Relaxed structures from a DFT study of an adlayer of BH on Mo(110)

They can include metastable forms and reference structures, such as a clean host or a free molecule. Learned potentials proposed many of the starting structures, and made any amorphous part.

A slab (BHMo64), relaxed in rev-vdW-DF2 with the first 32 atoms held:
66
Lattice="10.9074 0 0 -3.6358 10.2836 0 0 0 22.5" pbc="T T F"
Mo 0 0 6
Mo 2.727 0 6
Mo 5.454 0 6
Mo 8.181 0 6
Mo -0.909 2.571 6
Mo 1.818 2.571 6
Mo 4.545 2.571 6
Mo 7.272 2.571 6
Mo -1.818 5.142 6
Mo 0.909 5.142 6
Mo 3.636 5.142 6
Mo 6.363 5.142 6
Mo -2.727 7.713 6
Mo 0 7.713 6
Mo 2.727 7.713 6
Mo 5.454 7.713 6
Mo 0.909 1.285 8.226
Mo 3.636 1.285 8.226
Mo 6.363 1.285 8.226
Mo 9.089 1.285 8.226
Mo 0 3.856 8.226
Mo 2.727 3.856 8.226
Mo 5.454 3.856 8.226
Mo 8.181 3.856 8.226
Mo -0.909 6.427 8.226
Mo 1.818 6.427 8.226
Mo 4.545 6.427 8.226
Mo 7.272 6.427 8.226
Mo -1.818 8.998 8.226
Mo 0.909 8.998 8.226
Mo 3.636 8.998 8.226
Mo 6.363 8.998 8.226
Mo 1.803 2.551 10.449
Mo 3.636 5.142 10.45
Mo 5.475 7.743 10.425
Mo 0.005 0.007 10.467
Mo 5.455 0.002 10.457
Mo 8.176 0.007 10.463
Mo 4.538 2.572 10.466
Mo 7.259 2.582 10.47
Mo 9.988 2.573 10.467
Mo -1.817 5.144 10.457
Mo 0.912 5.136 10.467
Mo 6.357 5.151 10.48
Mo -2.719 7.71 10.463
Mo 0.015 7.704 10.47
Mo 2.737 7.71 10.48
Mo -0.904 10.275 10.467
Mo 3.655 1.246 12.595
Mo 0.898 1.27 12.596
Mo 6.348 1.312 12.602
Mo 9.091 1.285 12.6
Mo 2.687 3.8 12.62
Mo -0.045 3.862 12.594
Mo 8.172 3.863 12.608
Mo -0.879 6.423 12.602
Mo 7.296 6.425 12.602
Mo 4.584 6.484 12.649
Mo -1.819 9 12.6
Mo 0.918 8.993 12.608
Mo 3.626 9.021 12.602
Mo 6.362 8.998 12.593
Mo 5.445 3.894 12.654
Mo 1.857 6.432 12.654
B 3.637 5.136 13.953
H 3.021 4.269 14.622

A slab (BHMo64), relaxed in rev-vdW-DF2 with the first 32 atoms held:
66
Lattice="10.9074 0 0 -3.6358 10.2836 0 0 0 22.5" pbc="T T F"
Mo 0 0 6
Mo 2.727 0 6
Mo 5.454 0 6
Mo 8.181 0 6
Mo -0.909 2.571 6
Mo 1.818 2.571 6
Mo 4.545 2.571 6
Mo 7.272 2.571 6
Mo -1.818 5.142 6
Mo 0.909 5.142 6
Mo 3.636 5.142 6
Mo 6.363 5.142 6
Mo -2.727 7.713 6
Mo 0 7.713 6
Mo 2.727 7.713 6
Mo 5.454 7.713 6
Mo 0.909 1.285 8.226
Mo 3.636 1.285 8.226
Mo 6.363 1.285 8.226
Mo 9.089 1.285 8.226
Mo 0 3.856 8.226
Mo 2.727 3.856 8.226
Mo 5.454 3.856 8.226
Mo 8.181 3.856 8.226
Mo -0.909 6.427 8.226
Mo 1.818 6.427 8.226
Mo 4.545 6.427 8.226
Mo 7.272 6.427 8.226
Mo -1.818 8.998 8.226
Mo 0.909 8.998 8.226
Mo 3.636 8.998 8.226
Mo 6.363 8.998 8.226
Mo 1.804 2.552 10.441
Mo 5.468 7.733 10.439
Mo 0 0 10.462
Mo 5.454 0 10.458
Mo 8.176 0.007 10.464
Mo 4.54 2.57 10.471
Mo 7.261 2.579 10.473
Mo 9.99 2.573 10.464
Mo -1.818 5.142 10.458
Mo 0.91 5.137 10.471
Mo 3.636 5.142 10.454
Mo 6.361 5.147 10.472
Mo -2.718 7.711 10.464
Mo 0.011 7.705 10.472
Mo 2.732 7.713 10.472
Mo -0.904 10.276 10.464
Mo 0.913 1.292 12.587
Mo 3.659 1.26 12.602
Mo 6.352 1.302 12.599
Mo 9.096 1.281 12.601
Mo 2.686 3.798 12.62
Mo -0.031 3.869 12.602
Mo 8.162 3.86 12.599
Mo -0.89 6.423 12.599
Mo 7.302 6.414 12.601
Mo 4.585 6.484 12.622
Mo -1.824 9.003 12.601
Mo 0.919 8.982 12.599
Mo 3.613 9.022 12.601
Mo 6.357 8.991 12.586
Mo 5.399 3.895 12.66
Mo 1.873 6.389 12.659
B 3.635 5.143 14.033
H 3.621 5.121 15.242

A slab (B3H3Mo64), relaxed in rev-vdW-DF2 with the first 32 atoms held:
70
Lattice="10.9074 0 0 -3.6358 10.2836 0 0 0 22.5" pbc="T T F"
Mo 0 0 6
Mo 2.727 0 6
Mo 5.454 0 6
Mo 8.181 0 6
Mo -0.909 2.571 6
Mo 1.818 2.571 6
Mo 4.545 2.571 6
Mo 7.272 2.571 6
Mo -1.818 5.142 6
Mo 0.909 5.142 6
Mo 3.636 5.142 6
Mo 6.363 5.142 6
Mo -2.727 7.713 6
Mo 0 7.713 6
Mo 2.727 7.713 6
Mo 5.454 7.713 6
Mo 0.909 1.285 8.226
Mo 3.636 1.285 8.226
Mo 6.363 1.285 8.226
Mo 9.089 1.285 8.226
Mo 0 3.856 8.226
Mo 2.727 3.856 8.226
Mo 5.454 3.856 8.226
Mo 8.181 3.856 8.226
Mo -0.909 6.427 8.226
Mo 1.818 6.427 8.226
Mo 4.545 6.427 8.226
Mo 7.272 6.427 8.226
Mo -1.818 8.998 8.226
Mo 0.909 8.998 8.226
Mo 3.636 8.998 8.226
Mo 6.363 8.998 8.226
Mo -0.891 2.578 10.408
Mo 6.366 5.144 10.447
Mo 3.645 5.159 10.449
Mo 2.714 7.702 10.438
Mo 2.717 0.006 10.476
Mo 8.175 0 10.458
Mo 1.809 2.563 10.471
Mo 4.561 2.558 10.464
Mo 7.279 2.568 10.469
Mo 0.927 5.157 10.476
Mo 9.083 5.154 10.456
Mo 0.001 7.715 10.484
Mo 5.452 7.716 10.478
Mo 8.175 7.725 10.47
Mo 1.817 10.278 10.469
Mo 7.264 10.28 10.476
Mo 3.714 1.26 12.631
Mo 9.115 1.329 12.631
Mo 2.853 3.813 12.595
Mo 5.494 3.848 12.613
Mo -0.114 3.899 12.588
Mo 8.145 3.879 12.61
Mo 4.571 6.393 12.578
Mo 7.274 6.449 12.604
Mo -0.963 6.463 12.628
Mo 3.584 8.932 12.62
Mo -1.82 9.008 12.619
Mo 0.867 9.003 12.602
Mo 0.955 1.347 12.708
Mo 6.387 1.295 12.664
Mo 1.78 6.364 12.706
Mo 6.372 9.047 12.653
B 4.525 10.283 13.947
B 1.37 3.029 14.101
B 1.367 4.685 14.095
H 3.952 9.396 14.626
H 1.166 1.935 14.689
H 1.57 5.791 14.671

A slab (B3H3Mo64), relaxed in rev-vdW-DF2 with the first 32 atoms held:
70
Lattice="10.9074 0 0 -3.6358 10.2836 0 0 0 22.5" pbc="T T F"
Mo 0 0 6
Mo 2.727 0 6
Mo 5.454 0 6
Mo 8.181 0 6
Mo -0.909 2.571 6
Mo 1.818 2.571 6
Mo 4.545 2.571 6
Mo 7.272 2.571 6
Mo -1.818 5.142 6
Mo 0.909 5.142 6
Mo 3.636 5.142 6
Mo 6.363 5.142 6
Mo -2.727 7.713 6
Mo 0 7.713 6
Mo 2.727 7.713 6
Mo 5.454 7.713 6
Mo 0.909 1.285 8.226
Mo 3.636 1.285 8.226
Mo 6.363 1.285 8.226
Mo 9.089 1.285 8.226
Mo 0 3.856 8.226
Mo 2.727 3.856 8.226
Mo 5.454 3.856 8.226
Mo 8.181 3.856 8.226
Mo -0.909 6.427 8.226
Mo 1.818 6.427 8.226
Mo 4.545 6.427 8.226
Mo 7.272 6.427 8.226
Mo -1.818 8.998 8.226
Mo 0.909 8.998 8.226
Mo 3.636 8.998 8.226
Mo 6.363 8.998 8.226
Mo 9.076 5.122 10.428
Mo 0.014 7.732 10.428
Mo 2.732 0.002 10.478
Mo 5.468 0.02 10.451
Mo 1.81 2.575 10.459
Mo 4.538 2.575 10.473
Mo 7.257 2.551 10.451
Mo 9.993 2.569 10.478
Mo 0.901 5.147 10.478
Mo 3.63 5.147 10.459
Mo 6.363 5.136 10.478
Mo -2.719 7.707 10.478
Mo 2.727 7.718 10.478
Mo 5.46 7.707 10.459
Mo -3.628 10.28 10.459
Mo 4.551 10.279 10.473
Mo 0.909 1.285 12.613
Mo 3.628 1.3 12.597
Mo 6.363 1.285 12.603
Mo 9.098 1.271 12.597
Mo 0.024 3.83 12.632
Mo 2.699 3.876 12.612
Mo 5.437 3.859 12.597
Mo -0.91 6.428 12.637
Mo 1.851 6.413 12.632
Mo 4.545 6.427 12.613
Mo 7.239 6.441 12.632
Mo -1.842 9.024 12.632
Mo 3.652 8.996 12.597
Mo 6.391 8.979 12.612
Mo 8.176 3.85 12.663
Mo 0.914 9.005 12.663
B -1.796 5.168 14.132
B -0.018 7.684 14.132
H 8.444 4.23 14.646
H 0.645 8.624 14.647
B -0.905 6.425 14.853
H -0.903 6.423 16.054

A slab (B3H3Mo64), relaxed in rev-vdW-DF2 with the first 32 atoms held:
70
Lattice="10.9074 0 0 -3.6358 10.2836 0 0 0 22.5" pbc="T T F"
Mo 0 0 6
Mo 2.727 0 6
Mo 5.454 0 6
Mo 8.181 0 6
Mo -0.909 2.571 6
Mo 1.818 2.571 6
Mo 4.545 2.571 6
Mo 7.272 2.571 6
Mo -1.818 5.142 6
Mo 0.909 5.142 6
Mo 3.636 5.142 6
Mo 6.363 5.142 6
Mo -2.727 7.713 6
Mo 0 7.713 6
Mo 2.727 7.713 6
Mo 5.454 7.713 6
Mo 0.909 1.285 8.226
Mo 3.636 1.285 8.226
Mo 6.363 1.285 8.226
Mo 9.089 1.285 8.226
Mo 0 3.856 8.226
Mo 2.727 3.856 8.226
Mo 5.454 3.856 8.226
Mo 8.181 3.856 8.226
Mo -0.909 6.427 8.226
Mo 1.818 6.427 8.226
Mo 4.545 6.427 8.226
Mo 7.272 6.427 8.226
Mo -1.818 8.998 8.226
Mo 0.909 8.998 8.226
Mo 3.636 8.998 8.226
Mo 6.363 8.998 8.226
Mo 5.454 0.001 10.447
Mo 1.806 2.576 10.429
Mo 5.474 7.734 10.417
Mo 4.538 10.266 10.446
Mo -0.902 2.582 10.473
Mo 4.539 2.574 10.456
Mo 7.257 2.588 10.464
Mo -1.807 5.141 10.477
Mo 0.916 5.147 10.464
Mo 3.644 5.147 10.456
Mo 6.362 5.151 10.481
Mo 0.008 7.703 10.471
Mo 2.733 7.708 10.49
Mo 8.178 7.715 10.48
Mo -0.9 10.272 10.461
Mo 7.261 10.278 10.475
Mo 1.017 1.233 12.592
Mo 3.679 1.246 12.6
Mo 6.319 1.319 12.605
Mo 8.965 1.331 12.592
Mo 2.703 3.81 12.6
Mo 8.124 3.89 12.634
Mo -0.888 6.429 12.612
Mo 7.294 6.43 12.613
Mo 4.591 6.491 12.648
Mo -1.763 8.969 12.626
Mo 0.907 8.996 12.61
Mo 3.624 9.012 12.584
Mo -0.064 3.798 12.702
Mo 5.458 3.897 12.662
Mo 1.844 6.425 12.652
Mo 6.397 9.054 12.709
B 3.634 5.142 13.949
B 10.443 0.456 14.101
B -0.462 2.114 14.1
H 3.013 4.276 14.613
H -0.25 3.212 14.681
H 6.598 9.642 14.684

A slab (B3H3Mo64), relaxed in rev-vdW-DF2 with the first 32 atoms held:
70
Lattice="10.9074 0 0 -3.6358 10.2836 0 0 0 22.5" pbc="T T F"
Mo 0 0 6
Mo 2.727 0 6
Mo 5.454 0 6
Mo 8.181 0 6
Mo -0.909 2.571 6
Mo 1.818 2.571 6
Mo 4.545 2.571 6
Mo 7.272 2.571 6
Mo -1.818 5.142 6
Mo 0.909 5.142 6
Mo 3.636 5.142 6
Mo 6.363 5.142 6
Mo -2.727 7.713 6
Mo 0 7.713 6
Mo 2.727 7.713 6
Mo 5.454 7.713 6
Mo 0.909 1.285 8.226
Mo 3.636 1.285 8.226
Mo 6.363 1.285 8.226
Mo 9.089 1.285 8.226
Mo 0 3.856 8.226
Mo 2.727 3.856 8.226
Mo 5.454 3.856 8.226
Mo 8.181 3.856 8.226
Mo -0.909 6.427 8.226
Mo 1.818 6.427 8.226
Mo 4.545 6.427 8.226
Mo 7.272 6.427 8.226
Mo -1.818 8.998 8.226
Mo 0.909 8.998 8.226
Mo 3.636 8.998 8.226
Mo 6.363 8.998 8.226
Mo 9.072 5.125 10.439
Mo 0.01 7.735 10.439
Mo 2.738 0.013 10.462
Mo 5.469 0.016 10.459
Mo 1.812 2.571 10.455
Mo 4.535 2.578 10.477
Mo 7.261 2.552 10.459
Mo 9.995 2.568 10.473
Mo 0.914 5.138 10.465
Mo 3.633 5.148 10.455
Mo 6.354 5.127 10.463
Mo -2.716 7.705 10.481
Mo 2.728 7.717 10.473
Mo 5.46 7.711 10.462
Mo -3.632 10.278 10.462
Mo 4.55 10.28 10.464
Mo 0.9 1.28 12.614
Mo 3.626 1.292 12.588
Mo 6.37 1.28 12.593
Mo 9.104 1.272 12.604
Mo 0.049 3.818 12.634
Mo 2.688 3.884 12.614
Mo 5.445 3.864 12.588
Mo -0.802 6.351 12.62
Mo 1.87 6.395 12.634
Mo 4.548 6.438 12.614
Mo 7.228 6.502 12.641
Mo -1.902 9.015 12.64
Mo 3.652 8.989 12.604
Mo 6.326 9.025 12.638
Mo 8.169 3.88 12.663
Mo 0.883 9 12.663
B 8.75 5.426 14.06
B -0.384 7.939 14.061
B -1.852 7.094 14.456
H 8.445 4.362 14.66
H 0.516 8.584 14.661
H -2.274 7.372 15.551

A slab (B6H6Mo64), relaxed in rev-vdW-DF2 with the first 32 atoms held:
76
Lattice="10.9074 0 0 -3.6358 10.2836 0 0 0 22.5" pbc="T T F"
Mo 0 0 6
Mo 2.727 0 6
Mo 5.454 0 6
Mo 8.181 0 6
Mo -0.909 2.571 6
Mo 1.818 2.571 6
Mo 4.545 2.571 6
Mo 7.272 2.571 6
Mo -1.818 5.142 6
Mo 0.909 5.142 6
Mo 3.636 5.142 6
Mo 6.363 5.142 6
Mo -2.727 7.713 6
Mo 0 7.713 6
Mo 2.727 7.713 6
Mo 5.454 7.713 6
Mo 0.909 1.285 8.226
Mo 3.636 1.285 8.226
Mo 6.363 1.285 8.226
Mo 9.089 1.285 8.226
Mo 0 3.856 8.226
Mo 2.727 3.856 8.226
Mo 5.454 3.856 8.226
Mo 8.181 3.856 8.226
Mo -0.909 6.427 8.226
Mo 1.818 6.427 8.226
Mo 4.545 6.427 8.226
Mo 7.272 6.427 8.226
Mo -1.818 8.998 8.226
Mo 0.909 8.998 8.226
Mo 3.636 8.998 8.226
Mo 6.363 8.998 8.226
Mo -0.909 2.573 10.436
Mo 1.792 2.556 10.424
Mo 3.653 5.17 10.435
Mo 1.805 10.256 10.446
Mo 4.544 2.575 10.46
Mo 7.289 2.588 10.471
Mo -1.808 5.139 10.469
Mo 0.919 5.143 10.489
Mo 6.375 5.144 10.482
Mo 0.012 7.708 10.488
Mo 2.751 7.715 10.458
Mo 5.458 7.736 10.475
Mo 8.178 7.709 10.466
Mo -0.914 10.282 10.458
Mo 4.519 10.281 10.48
Mo 7.266 10.26 10.455
Mo 6.218 1.335 12.596
Mo 9.174 1.274 12.575
Mo 2.822 3.79 12.588
Mo 7.238 6.442 12.629
Mo -1.836 9.018 12.627
Mo 0.864 9.015 12.596
Mo 6.407 8.976 12.619
Mo 0.919 1.265 12.651
Mo 3.632 1.28 12.658
Mo 8.14 3.827 12.705
Mo 0.023 3.897 12.675
Mo 5.43 3.854 12.697
Mo 1.796 6.42 12.68
Mo 4.571 6.442 12.653
Mo -1.055 6.511 12.705
Mo 3.646 9.068 12.694
B 1.551 2.808 14.047
B 3.338 5.314 14.04
B 7.718 0.471 14.087
B 7.696 2.143 14.097
B 0.283 5.604 14.098
B 1.673 4.609 14.471
H 1.249 1.814 14.735
H 7.925 3.22 14.704
H 4.177 5.936 14.722
H -0.663 6.236 14.654
H 3.881 9.666 14.685
H 1.782 4.514 15.682

A slab (B6H6Mo64), relaxed in rev-vdW-DF2 with the first 32 atoms held:
76
Lattice="10.9074 0 0 -3.6358 10.2836 0 0 0 22.5" pbc="T T F"
Mo 0 0 6
Mo 2.727 0 6
Mo 5.454 0 6
Mo 8.181 0 6
Mo -0.909 2.571 6
Mo 1.818 2.571 6
Mo 4.545 2.571 6
Mo 7.272 2.571 6
Mo -1.818 5.142 6
Mo 0.909 5.142 6
Mo 3.636 5.142 6
Mo 6.363 5.142 6
Mo -2.727 7.713 6
Mo 0 7.713 6
Mo 2.727 7.713 6
Mo 5.454 7.713 6
Mo 0.909 1.285 8.226
Mo 3.636 1.285 8.226
Mo 6.363 1.285 8.226
Mo 9.089 1.285 8.226
Mo 0 3.856 8.226
Mo 2.727 3.856 8.226
Mo 5.454 3.856 8.226
Mo 8.181 3.856 8.226
Mo -0.909 6.427 8.226
Mo 1.818 6.427 8.226
Mo 4.545 6.427 8.226
Mo 7.272 6.427 8.226
Mo -1.818 8.998 8.226
Mo 0.909 8.998 8.226
Mo 3.636 8.998 8.226
Mo 6.363 8.998 8.226
Mo 1.786 2.55 10.436
Mo 3.645 5.179 10.436
Mo 5.474 7.733 10.439
Mo 7.26 10.257 10.439
Mo 8.175 0.004 10.479
Mo 9.999 2.536 10.452
Mo 4.541 2.574 10.474
Mo 7.271 2.579 10.465
Mo -1.802 5.126 10.474
Mo 0.922 5.133 10.498
Mo 6.361 5.151 10.468
Mo -2.723 7.71 10.456
Mo 0.02 7.703 10.474
Mo 2.76 7.724 10.452
Mo -0.918 10.283 10.469
Mo 1.81 10.282 10.465
Mo 3.691 1.253 12.642
Mo 6.34 1.302 12.616
Mo 9.1 1.296 12.582
Mo 2.827 3.786 12.595
Mo 5.502 3.816 12.642
Mo 8.169 3.865 12.61
Mo 7.25 6.428 12.605
Mo -1.826 9.018 12.606
Mo 0.898 9.006 12.61
Mo 3.629 8.985 12.582
Mo 6.366 8.996 12.591
Mo 0.927 1.295 12.653
Mo -0.026 3.881 12.722
Mo 1.786 6.443 12.722
Mo 4.542 6.407 12.654
Mo -1.016 6.503 12.681
B 1.485 2.872 14.155
B 3.241 5.355 14.155
B 0.283 5.584 14.215
H 1.331 1.649 14.531
H 4.342 5.91 14.531
H -0.719 6.294 14.579
B 2.54 3.989 15.02
B 0.737 4.158 15.092
B 1.779 5.631 15.092
H 3.21 3.514 15.899
H 0.06 3.822 16.027
H 1.87 6.382 16.027

A slab (B6H6Mo64), relaxed in rev-vdW-DF2 with the first 32 atoms held:
76
Lattice="10.9074 0 0 -3.6358 10.2836 0 0 0 22.5" pbc="T T F"
Mo 0 0 6
Mo 2.727 0 6
Mo 5.454 0 6
Mo 8.181 0 6
Mo -0.909 2.571 6
Mo 1.818 2.571 6
Mo 4.545 2.571 6
Mo 7.272 2.571 6
Mo -1.818 5.142 6
Mo 0.909 5.142 6
Mo 3.636 5.142 6
Mo 6.363 5.142 6
Mo -2.727 7.713 6
Mo 0 7.713 6
Mo 2.727 7.713 6
Mo 5.454 7.713 6
Mo 0.909 1.285 8.226
Mo 3.636 1.285 8.226
Mo 6.363 1.285 8.226
Mo 9.089 1.285 8.226
Mo 0 3.856 8.226
Mo 2.727 3.856 8.226
Mo 5.454 3.856 8.226
Mo 8.181 3.856 8.226
Mo -0.909 6.427 8.226
Mo 1.818 6.427 8.226
Mo 4.545 6.427 8.226
Mo 7.272 6.427 8.226
Mo -1.818 8.998 8.226
Mo 0.909 8.998 8.226
Mo 3.636 8.998 8.226
Mo 6.363 8.998 8.226
Mo -0.892 2.584 10.428
Mo 4.562 2.584 10.428
Mo -0.926 10.271 10.428
Mo 4.528 10.271 10.428
Mo 1.828 2.572 10.492
Mo 7.281 2.572 10.493
Mo -1.806 5.14 10.492
Mo 3.647 5.14 10.491
Mo 0.927 5.157 10.451
Mo 6.381 5.157 10.451
Mo -0.011 7.714 10.491
Mo 2.709 7.698 10.451
Mo 5.443 7.714 10.491
Mo 8.163 7.698 10.451
Mo 1.808 10.283 10.493
Mo 7.262 10.283 10.493
Mo 0.909 1.284 12.646
Mo 6.363 1.285 12.646
Mo 2.727 3.884 12.626
Mo 8.181 3.884 12.626
Mo -0.908 6.427 12.599
Mo 1.819 6.426 12.614
Mo 4.545 6.427 12.599
Mo 7.272 6.427 12.613
Mo 0.91 8.971 12.625
Mo 6.363 8.971 12.626
Mo 3.636 1.286 12.652
Mo 9.089 1.286 12.651
Mo 0.023 3.839 12.671
Mo 5.476 3.84 12.671
Mo -1.84 9.015 12.671
Mo 3.614 9.014 12.671
B 2.742 0.031 14.152
B 8.193 0.034 14.152
B 4.538 2.534 14.152
B 9.988 2.535 14.152
H -0.303 3.51 14.663
H 5.147 3.512 14.663
H -1.51 9.342 14.663
H 3.946 9.34 14.663
B 3.645 1.279 14.869
B 9.092 1.283 14.869
H 3.65 1.274 16.071
H 9.097 1.28 16.071

A slab (B9H9Mo64), relaxed in rev-vdW-DF2 with the first 32 atoms held:
82
Lattice="10.9074 0 0 -3.6358 10.2836 0 0 0 22.5" pbc="T T F"
Mo 0 0 6
Mo 2.727 0 6
Mo 5.454 0 6
Mo 8.181 0 6
Mo -0.909 2.571 6
Mo 1.818 2.571 6
Mo 4.545 2.571 6
Mo 7.272 2.571 6
Mo -1.818 5.142 6
Mo 0.909 5.142 6
Mo 3.636 5.142 6
Mo 6.363 5.142 6
Mo -2.727 7.713 6
Mo 0 7.713 6
Mo 2.727 7.713 6
Mo 5.454 7.713 6
Mo 0.909 1.285 8.226
Mo 3.636 1.285 8.226
Mo 6.363 1.285 8.226
Mo 9.089 1.285 8.226
Mo 0 3.856 8.226
Mo 2.727 3.856 8.226
Mo 5.454 3.856 8.226
Mo 8.181 3.856 8.226
Mo -0.909 6.427 8.226
Mo 1.818 6.427 8.226
Mo 4.545 6.427 8.226
Mo 7.272 6.427 8.226
Mo -1.818 8.998 8.226
Mo 0.909 8.998 8.226
Mo 3.636 8.998 8.226
Mo 6.363 8.998 8.226
Mo -0.902 2.563 10.426
Mo 1.786 2.565 10.425
Mo 3.642 5.179 10.434
Mo 2.756 7.711 10.444
Mo 1.813 10.257 10.447
Mo 7.271 10.258 10.434
Mo 2.73 0.015 10.451
Mo 4.533 2.571 10.479
Mo 7.291 2.575 10.468
Mo -1.807 5.136 10.491
Mo 0.914 5.144 10.515
Mo 6.353 5.117 10.452
Mo 0.015 7.703 10.496
Mo 5.465 7.731 10.468
Mo 8.178 7.707 10.464
Mo 4.536 10.269 10.475
Mo 9.21 1.243 12.575
Mo 0.939 1.317 12.632
Mo 3.671 1.274 12.65
Mo 6.266 1.31 12.602
Mo 2.826 3.799 12.586
Mo 4.541 6.4 12.642
Mo 0.921 9.019 12.598
Mo -1.788 9.06 12.627
Mo 5.462 3.838 12.663
Mo 8.16 3.789 12.706
Mo -0.013 3.884 12.724
Mo 7.218 6.403 12.655
Mo 1.771 6.458 12.733
Mo 3.66 9.039 12.69
Mo 6.398 8.958 12.676
Mo -1.052 6.48 12.765
B 8.139 7.756 13.991
B 7.77 0.428 14.092
B 7.731 2.099 14.111
B 1.525 2.855 14.155
B 3.259 5.359 14.155
B 0.322 5.552 14.23
H 1.359 1.632 14.525
H 4.345 5.932 14.536
H -0.689 6.233 14.617
H 7.977 3.175 14.714
H -2.197 8.631 14.678
H 3.934 9.618 14.683
B 2.581 3.975 15.015
B 0.779 4.129 15.104
B 1.81 5.612 15.107
H 3.269 3.499 15.88
H 0.1 3.78 16.032
H 1.904 6.356 16.046

A slab (B9H9Mo64), relaxed in rev-vdW-DF2 with the first 32 atoms held:
82
Lattice="10.9074 0 0 -3.6358 10.2836 0 0 0 22.5" pbc="T T F"
Mo 0 0 6
Mo 2.727 0 6
Mo 5.454 0 6
Mo 8.181 0 6
Mo -0.909 2.571 6
Mo 1.818 2.571 6
Mo 4.545 2.571 6
Mo 7.272 2.571 6
Mo -1.818 5.142 6
Mo 0.909 5.142 6
Mo 3.636 5.142 6
Mo 6.363 5.142 6
Mo -2.727 7.713 6
Mo 0 7.713 6
Mo 2.727 7.713 6
Mo 5.454 7.713 6
Mo 0.909 1.285 8.226
Mo 3.636 1.285 8.226
Mo 6.363 1.285 8.226
Mo 9.089 1.285 8.226
Mo 0 3.856 8.226
Mo 2.727 3.856 8.226
Mo 5.454 3.856 8.226
Mo 8.181 3.856 8.226
Mo -0.909 6.427 8.226
Mo 1.818 6.427 8.226
Mo 4.545 6.427 8.226
Mo 7.272 6.427 8.226
Mo -1.818 8.998 8.226
Mo 0.909 8.998 8.226
Mo 3.636 8.998 8.226
Mo 6.363 8.998 8.226
Mo 2.757 -0.001 10.428
Mo -0.896 2.59 10.445
Mo 1.819 2.572 10.433
Mo 0.914 5.167 10.445
Mo 6.356 5.162 10.443
Mo 4.523 10.271 10.442
Mo 5.453 -0.001 10.486
Mo 4.534 2.565 10.474
Mo 7.284 2.553 10.488
Mo 9.073 5.127 10.455
Mo 3.648 5.17 10.47
Mo 0.008 7.725 10.478
Mo 2.719 7.708 10.496
Mo 5.462 7.725 10.507
Mo 8.18 7.698 10.471
Mo 7.253 10.275 10.47
Mo 1.025 1.259 12.595
Mo 9.147 1.274 12.627
Mo 2.601 3.897 12.571
Mo 5.512 3.89 12.601
Mo -0.852 6.343 12.581
Mo -1.832 9.072 12.598
Mo 6.366 1.284 12.682
Mo 3.708 1.354 12.72
Mo -0.024 3.814 12.704
Mo 8.102 3.889 12.666
Mo 1.786 6.397 12.691
Mo 4.496 6.391 12.715
Mo 7.321 6.475 12.72
Mo 0.874 8.952 12.71
Mo 3.659 9.022 12.675
Mo 6.374 9.008 12.656
B 4.037 3.07 14.11
B 4.003 4.731 14.122
B -2.145 7.452 14.116
B -0.538 7.945 14.121
B 7.998 0.234 14.188
B -0.274 1.974 14.2
B 9.248 2.876 14.431
B 7.762 1.949 14.493
H 0.842 1.506 14.57
H 9.088 4.112 14.607
H 3.913 1.97 14.71
H 4.226 5.819 14.714
H 7.813 6.881 14.716
H 0.408 8.527 14.714
H 3.899 9.455 14.676
B 9.235 1.235 15.039
H 6.722 2.26 15.031
H 9.633 0.705 16.039

A slab (B9H9Mo64), relaxed in rev-vdW-DF2 with the first 32 atoms held:
82
Lattice="10.9074 0 0 -3.6358 10.2836 0 0 0 22.5" pbc="T T F"
Mo 0 0 6
Mo 2.727 0 6
Mo 5.454 0 6
Mo 8.181 0 6
Mo -0.909 2.571 6
Mo 1.818 2.571 6
Mo 4.545 2.571 6
Mo 7.272 2.571 6
Mo -1.818 5.142 6
Mo 0.909 5.142 6
Mo 3.636 5.142 6
Mo 6.363 5.142 6
Mo -2.727 7.713 6
Mo 0 7.713 6
Mo 2.727 7.713 6
Mo 5.454 7.713 6
Mo 0.909 1.285 8.226
Mo 3.636 1.285 8.226
Mo 6.363 1.285 8.226
Mo 9.089 1.285 8.226
Mo 0 3.856 8.226
Mo 2.727 3.856 8.226
Mo 5.454 3.856 8.226
Mo 8.181 3.856 8.226
Mo -0.909 6.427 8.226
Mo 1.818 6.427 8.226
Mo 4.545 6.427 8.226
Mo 7.272 6.427 8.226
Mo -1.818 8.998 8.226
Mo 0.909 8.998 8.226
Mo 3.636 8.998 8.226
Mo 6.363 8.998 8.226
Mo 2.731 0.02 10.441
Mo -0.9 2.565 10.43
Mo 1.786 2.563 10.425
Mo 3.642 5.178 10.436
Mo 2.757 7.713 10.447
Mo 1.812 10.257 10.442
Mo 7.262 10.261 10.436
Mo 4.537 2.581 10.478
Mo 7.292 2.574 10.468
Mo -1.802 5.133 10.482
Mo 0.917 5.144 10.509
Mo 6.359 5.127 10.465
Mo 0.019 7.701 10.496
Mo 5.458 7.733 10.459
Mo 8.177 7.708 10.465
Mo 4.532 10.272 10.474
Mo 9.212 1.25 12.575
Mo 0.938 1.304 12.649
Mo 3.656 1.259 12.636
Mo 6.266 1.308 12.6
Mo 2.82 3.795 12.592
Mo 4.534 6.406 12.645
Mo 7.211 6.389 12.631
Mo 0.898 9.008 12.598
Mo -1.799 9.053 12.619
Mo 5.459 3.838 12.663
Mo 8.166 3.788 12.709
Mo -0.017 3.899 12.716
Mo 1.775 6.455 12.724
Mo 3.669 9.042 12.684
Mo 6.435 8.96 12.686
Mo -1.07 6.526 12.787
B 7.772 0.429 14.087
B 7.727 2.101 14.109
B 8.136 7.746 14.075
B 1.5 2.866 14.158
B 3.255 5.358 14.158
B 0.309 5.57 14.224
H 1.324 1.648 14.538
H 4.342 5.933 14.538
H -0.694 6.266 14.622
H 7.978 3.176 14.711
H 3.943 9.616 14.676
B 2.561 3.981 15.018
B 0.761 4.147 15.1
B 1.8 5.622 15.102
H 8.031 7.793 15.279
H 3.242 3.503 15.887
H 0.077 3.803 16.027
H 1.896 6.372 16.037
